Relaxed structures from a DFT study of MgCp2 adsorbed on Si(111), with one CH3 on each top Si atom

They can include metastable forms and reference structures, such as a clean host or a free molecule. Learned potentials proposed many of the starting structures, and made any amorphous part.

A slab (C19H46MgSi54), relaxed in r2SCAN+rVV10 with the first 27 atoms held:
120
Lattice="11.531 0 0 -5.7655 9.9862 0 0 0 32" pbc="T T F"
H 1.919 1.111 5
H 5.762 1.111 5
H 9.606 1.111 5
H -0.003 4.44 5
H 3.841 4.44 5
H 7.684 4.44 5
H -1.925 7.769 5
H 1.919 7.769 5
H 5.762 7.769 5
Si 1.922 1.11 6.495
Si 5.766 1.11 6.495
Si 9.609 1.11 6.495
Si 0 4.438 6.495
Si 3.844 4.438 6.495
Si 7.687 4.438 6.495
Si -1.922 7.767 6.495
Si 1.922 7.767 6.495
Si 5.766 7.767 6.495
Si 0 0 7.28
Si 3.844 0 7.28
Si 7.687 0 7.28
Si -1.922 3.329 7.28
Si 1.922 3.329 7.28
Si 5.766 3.329 7.28
Si -3.844 6.657 7.28
Si 0 6.657 7.28
Si 3.844 6.657 7.28
Si 0 -0.001 9.629
Si 3.843 0 9.628
Si 7.686 -0.001 9.629
Si 1.921 3.328 9.628
Si 5.765 3.329 9.629
Si 9.608 3.328 9.629
Si -3.844 6.657 9.629
Si -0.002 6.656 9.629
Si 3.843 6.657 9.629
Si -0.001 2.218 10.414
Si 3.844 2.219 10.413
Si 7.687 2.218 10.415
Si -1.923 5.547 10.416
Si 1.921 5.547 10.412
Si 5.765 5.548 10.415
Si -3.843 8.876 10.415
Si -0.001 8.875 10.414
Si 3.843 8.876 10.414
Si -0.001 2.217 12.763
Si 3.842 2.216 12.762
Si 7.689 2.218 12.765
Si -1.923 5.548 12.767
Si 1.92 5.547 12.761
Si 5.764 5.547 12.764
Si -3.845 8.874 12.764
Si -0.003 8.874 12.763
Si 3.843 8.876 12.764
Si 1.921 1.106 13.554
Si 5.766 1.107 13.55
Si 9.61 1.108 13.558
Si 0 4.436 13.553
Si 3.842 4.435 13.551
Si 7.686 4.437 13.555
Si -1.923 7.766 13.559
Si 1.921 7.766 13.551
Si 5.764 7.767 13.556
C 1.929 1.119 15.459
C 5.755 1.095 15.456
C 9.61 1.108 15.464
C 0.01 4.427 15.461
C 3.845 4.446 15.458
C 7.677 4.429 15.461
C -1.92 7.758 15.465
C 1.928 7.753 15.458
C 5.771 7.77 15.46
H 6.386 0.295 15.848
H 4.741 0.934 15.826
H 2.352 2.053 15.834
H 0.61 3.595 15.833
H 6.662 4.285 15.837
H 4.249 5.385 15.839
H -1.315 6.934 15.849
H 2.524 6.917 15.827
H 6.393 6.962 15.849
H 2.526 0.298 15.861
H 10.219 0.291 15.857
H 0.92 1.023 15.863
H 8.598 0.99 15.854
H 6.119 2.041 15.861
H 10.014 2.044 15.855
H 4.457 3.634 15.857
H 8.297 3.621 15.854
H -1 4.318 15.859
H 2.836 4.329 15.858
H 0.431 5.353 15.858
H 8.056 5.371 15.862
H -2.931 7.644 15.859
H 0.916 7.648 15.855
H 4.765 7.637 15.861
H -1.51 8.688 15.862
H 2.354 8.675 15.858
H 6.165 8.709 15.853
H 3.994 1.906 17.789
H 5.865 5.495 17.8
H 1.6 3.129 17.988
H 3.469 6.721 17.958
C 3.497 2.19 18.704
C 5.334 5.743 18.707
C 2.237 2.835 18.809
C 4.073 6.389 18.79
Mg 3.842 4.264 19.694
C 3.985 1.966 20.017
C 5.787 5.496 20.028
C 1.948 3.008 20.187
C 3.749 6.54 20.162
H 4.916 1.482 20.273
H 6.721 5.026 20.3
H 1.054 3.457 20.595
H 2.857 7.006 20.554
C 3.028 2.471 20.933
C 4.807 5.988 20.926
H 3.102 2.442 22.01
H 4.863 5.959 22.005
